Relaxed structures: InAs0.1875P0.6875Sb0.125/InAs on AlP0.3125Sb0.6875(001)

Each layer is strained to the substrate's lattice, and an alloy is one quasirandom cell.

Bulk InAs0.1875P0.6875Sb0.125, strained in its (001) plane (3 As, 16 In, 11 P and 2 Sb atoms), relaxed in r2SCAN+rVV10:
32
Lattice="8.4075 0 0 0 8.4075 0 0 0 12.1217" pbc="T T T"
In 8.354 4.208 0.734
In 8.339 8.404 0.753
In 4.252 4.332 0.854
In 4.266 8.29 0.876
As 2.072 4.224 2.307
P 6.334 4.224 2.313
As 2.072 8.39 2.306
P 6.335 8.389 2.318
In 6.309 2.091 3.749
In 6.327 6.317 3.778
In 2.106 2.103 3.859
In 2.088 6.307 3.889
P 4.251 2.083 5.276
P 8.368 2.083 5.275
P 4.249 6.323 5.278
P 8.367 6.324 5.276
In 4.34 4.202 6.711
In 8.288 4.22 6.68
In 4.259 0 6.79
In 8.359 8.388 6.762
Sb 2.091 4.228 8.302
P 6.334 4.236 8.291
As 2.085 8.363 8.293
P 6.328 8.382 8.295
In 6.414 2.106 9.697
In 6.316 6.311 9.824
In 1.947 2.002 9.888
In 2.108 6.384 10.016
Sb 4.239 2.094 11.383
P 8.328 2.088 11.392
P 4.263 6.325 11.393
P 8.361 6.32 11.39

A superlattice of the two layers (29 As, 48 In, 17 P and 2 Sb atoms), relaxed in r2SCAN:
96
Lattice="8.4075 0 0 0 8.4075 0 0 0 36.9206" pbc="T T T"
In 4.232 0.005 0.776
In 8.381 0.003 0.786
In 4.244 4.2 0.797
In 8.368 4.199 0.806
As 2.108 0.008 2.322
P 6.301 0.007 2.261
As 2.108 4.196 2.329
P 6.301 4.196 2.309
In 6.289 6.33 3.734
In 6.307 2.076 3.763
In 2.108 2.1 3.905
In 2.122 6.307 3.877
P 8.358 6.328 5.227
P 4.259 2.079 5.307
P 8.361 2.08 5.298
P 4.257 6.325 5.298
In 4.343 4.203 6.733
In 8.286 4.239 6.677
In 4.26 8.405 6.818
In 8.357 8.37 6.764
Sb 2.085 4.231 8.322
P 6.341 4.24 8.308
As 2.078 8.356 8.313
P 6.334 8.377 8.314
In 6.413 2.105 9.715
In 6.316 6.311 9.848
In 1.941 1.997 9.912
In 2.108 6.384 10.049
Sb 4.24 2.089 11.414
P 8.32 2.083 11.421
P 4.268 6.331 11.426
P 8.354 6.324 11.42
In 8.347 4.209 12.88
In 8.32 8.403 12.917
In 4.258 4.335 13.007
In 4.285 8.288 13.049
As 2.066 4.233 14.443
As 2.066 8.383 14.447
P 6.338 4.231 14.478
P 6.341 8.382 14.531
In 6.309 2.116 15.94
In 2.102 2.104 15.978
In 2.065 6.307 16.037
In 6.344 6.292 15.996
P 4.215 2.107 17.427
P 8.399 2.108 17.437
P 4.214 6.302 17.437
P 8.396 6.302 17.512
In 4.213 0.002 18.897
In 8.399 0.022 18.927
In 4.21 4.203 18.904
In 8.403 4.184 18.936
As 2.111 0.007 20.469
As 6.297 0.007 20.486
As 2.112 4.198 20.478
As 6.297 4.198 20.49
In 2.109 2.1 22.046
In 2.105 6.308 22.033
In 6.304 6.307 22.043
In 6.298 2.102 22.057
As 0.003 2.102 23.609
As 4.201 2.102 23.624
As 0.004 6.307 23.605
As 4.202 6.307 23.61
In 0.001 -0.001 25.176
In 0.001 4.205 25.175
In 4.203 4.208 25.182
In 4.204 8.404 25.183
As 2.1 -0.001 26.746
As 6.308 -0.001 26.746
As 2.1 4.206 26.746
As 6.308 4.206 26.746
In 2.103 2.102 28.311
In 6.306 2.102 28.313
In 2.101 6.306 28.313
In 6.308 6.307 28.315
As 0.002 2.101 29.878
As 4.203 2.101 29.88
As 0.002 6.307 29.883
As 4.202 6.307 29.879
In 0.005 0.002 31.45
In 4.2 -0.001 31.45
In 0.004 4.203 31.445
In 4.201 4.206 31.445
As 2.102 0 33.026
As 6.307 0 33.009
As 2.102 4.204 33.017
As 6.307 4.205 33.005
In 2.103 2.107 34.59
In 6.305 2.104 34.569
In 2.101 6.301 34.593
In 6.308 6.305 34.573
As 4.213 2.109 36.142
As 8.399 2.107 36.145
As 4.214 6.3 36.147
As 8.399 6.299 36.153
